Relaxed surfaces of AlTaCa4O8 (P21/c)

Miller indices refer to the conventional cell with roughly a = 5.3 Å, b = 5.3 Å, c = 11.9 Å, beta = 90.1°. A slab's termination, or an adsorbate's site, needn't be the most stable one. Unless it was free, the lattice is the bulk crystal's, which may come from another functional.

A (001) slab (2 Al, 8 Ca, 16 O and 2 Ta atoms), relaxed in r2SCAN:
28
Lattice="5.3538 0 0 0 5.369 0 0 0 24.9916" pbc="T T F"
O 2.754 2.898 7.517
O 0.136 5.017 7.59
Ca 5.227 2.792 7.698
Ca 2.42 5.227 7.726
O 3.784 0.987 9.291
O 1.061 1.5 9.287
Ta 2.677 2.597 9.466
Al 5.348 5.294 9.485
O 4.292 3.716 9.666
O 1.572 4.214 9.694
Ca 0.101 2.503 11.279
Ca 2.871 5.311 11.35
O 5.275 0.174 11.411
O 2.637 2.339 11.471
O 5.314 2.835 13.521
O 2.598 5 13.58
Ca 0.194 5.231 13.642
Ca 2.778 2.67 13.713
O 4.249 0.959 15.297
O 1.615 1.457 15.326
Ta 0 2.576 15.525
Al 2.671 5.249 15.506
O 3.738 3.674 15.705
O 1.107 4.186 15.701
Ca 2.55 2.382 17.293
Ca 5.097 5.315 17.265
O 2.813 0.157 17.402
O 0.077 2.275 17.475

A (111) slab (6 Al, 24 Ca, 48 O and 6 Ta atoms), relaxed in r2SCAN with the first 32 atoms held:
84
Lattice="7.5821 0 0 3.7464 12.5669 0 0 0 25.8524" pbc="T T F"
O 2.139 3.304 11.103
O 5.345 3.628 11.13
O 7.227 9.554 11.088
O 4.003 9.945 11.145
Ca 7.432 5.265 11.533
Ca 3.62 5.147 11.674
Ca 9.373 11.404 11.759
Ca 5.752 11.478 11.761
O 5.804 1.062 12.158
O 3.901 7.341 12.172
O 1.607 1.025 12.453
O 7.398 7.27 12.575
O 9.366 9.122 12.6
O 7.559 3.173 12.713
Al 1.841 2.902 12.926
Ta 5.632 2.902 12.926
Ta 3.714 9.186 12.926
Al 7.505 9.186 12.926
O 3.705 2.632 13.139
O 5.644 9.25 13.253
O 7.612 11.101 13.278
O 2.075 4.78 13.399
O 5.46 4.743 13.695
O 3.527 11.031 13.681
Ca 9.258 6.894 14.092
Ca 5.637 6.968 14.093
Ca 7.644 0.657 14.179
Ca 3.832 0.54 14.32
O 5.919 2.177 14.723
O 1.543 2.501 14.749
O 3.425 8.427 14.707
O 7.784 8.818 14.765
O 1.76 4.948 7.564
O 7.64 11.241 7.578
Ca 7.608 6.13 8.309
Ca 5.741 12.418 8.254
Ca 3.568 6.278 8.362
Ca 9.306 12.54 8.443
O 1.845 1.987 8.796
O 7.653 8.271 8.783
O 3.823 4.05 9.019
O 3.6 8.37 9.046
O 5.533 10.183 8.972
O 5.623 2.044 9.086
Ta 1.891 3.853 9.13
Ta 7.48 10.15 9.134
O 3.767 12.072 9.298
Al 5.605 3.84 9.393
O 7.471 3.959 9.416
O 5.653 5.832 9.437
Al 3.719 10.183 9.396
O 9.435 10.349 9.54
O 1.807 5.854 10.068
O 7.351 12.126 10.066
Ca 5.525 8.051 10.403
Ca 7.615 1.703 10.52
Ca 9.354 8.088 10.515
Ca 3.776 1.745 10.632
Ca 7.489 4.06 15.221
Ca 3.649 4.102 15.333
Ca 5.656 10.284 15.338
Ca 9.485 10.321 15.449
O 7.66 6.246 15.786
O 5.622 12.518 15.785
O 5.575 8.023 16.312
O 3.793 1.846 16.436
O 9.358 12.54 16.416
Al 5.659 1.965 16.46
Al 3.71 8.188 16.456
O 3.661 6.3 16.554
Ta 1.791 1.952 16.723
Ta 7.531 8.222 16.718
O 7.441 1.755 16.833
O 5.641 3.761 16.766
O 3.828 10.001 16.806
O 9.478 8.189 16.88
O 1.836 3.818 17.056
O 7.357 10.1 17.07
Ca 5.705 5.832 17.41
Ca 3.86 12.094 17.49
Ca 7.402 12.242 17.544
Ca 9.269 5.954 17.598
O 1.922 0.857 18.288
O 7.371 7.131 18.275

A (110) slab (6 Al, 24 Ca, 48 O and 6 Ta atoms), relaxed in r2SCAN with the first 28 atoms held:
84
Lattice="7.5821 0 0 -0.0554 11.9989 0 0 0 25.0739" pbc="T T F"
O 3.779 6.219 11.301
O 2.024 4.039 11.408
O 5.877 7.958 11.47
Ca 5.478 10.183 11.492
Ca 1.857 10.253 11.472
O 4.059 0.221 11.554
Ta 1.852 6.026 11.585
Al 5.643 6.026 11.585
O 7.227 11.83 11.617
Ca 1.847 1.798 11.699
Ca 5.808 1.868 11.679
O 5.409 4.093 11.701
O 1.679 8.013 11.763
O 7.507 5.832 11.87
O 0.085 1.967 13.238
O 1.784 11.874 13.189
Ca 7.432 7.875 13.335
O 3.901 10.047 13.318
O 5.345 6.193 13.445
Ta 3.77 0.035 13.481
Al 7.561 0.035 13.481
Ca 3.864 4.263 13.457
O 2.139 5.876 13.517
Ca 3.62 7.806 13.505
O 3.582 2.022 13.644
Ca 0.052 4.193 13.627
O 7.398 10.102 13.724
O 5.7 0.195 13.773
O -0.004 6.065 7.449
O 0.128 0.346 7.725
O 3.611 11.86 7.714
O 3.736 5.972 7.837
O 5.703 4.014 7.911
Al 1.839 6.032 7.903
Ta 5.706 5.966 7.859
Ca 5.606 1.79 7.993
Ca 2.028 1.855 7.99
O 1.93 7.97 7.98
O 5.587 7.985 8.041
Ca 1.934 10.191 8.001
Ca 5.337 10.224 7.994
O 1.842 4.1 8.096
O 3.848 1.956 9.448
Ca 3.7 7.776 9.511
O 0.067 10.076 9.46
O 5.573 11.92 9.484
Al 3.785 0.079 9.642
Ca 0.084 4.237 9.608
Ca 7.501 7.832 9.562
Ta 7.56 0.046 9.65
Ca 3.763 4.196 9.678
O 5.93 5.92 9.706
O 1.551 6.133 9.69
O 3.659 10.071 9.776
O 1.934 0.119 9.891
O 7.45 2.017 9.894
O -0.006 6.172 15.139
O 5.79 4.057 15.262
O 1.968 7.953 15.334
Ca 1.716 10.215 15.346
O 0.279 0.176 15.362
Ca 1.934 1.856 15.43
Al 1.848 6.027 15.408
Ta 5.618 6.048 15.424
O 3.384 11.946 15.373
O 1.705 4.093 15.495
O 5.481 8.016 15.542
Ca 5.614 10.273 15.458
Ca 5.542 1.814 15.611
O 3.7 5.885 15.613
O 3.699 1.984 16.986
Ca 0.061 7.769 16.997
Ca 3.562 7.947 17.024
O 7.525 10.078 16.991
Ca 3.435 4.186 17.125
Ca 0.015 4.315 17.086
O 3.623 10.101 17.074
O 5.603 0.017 17.212
Ta 0.028 0.075 17.211
O 7.475 2.04 17.175
Al 3.623 11.962 17.166
O 5.932 5.959 17.347
O 1.681 6.076 17.332
O 1.869 0.078 17.686
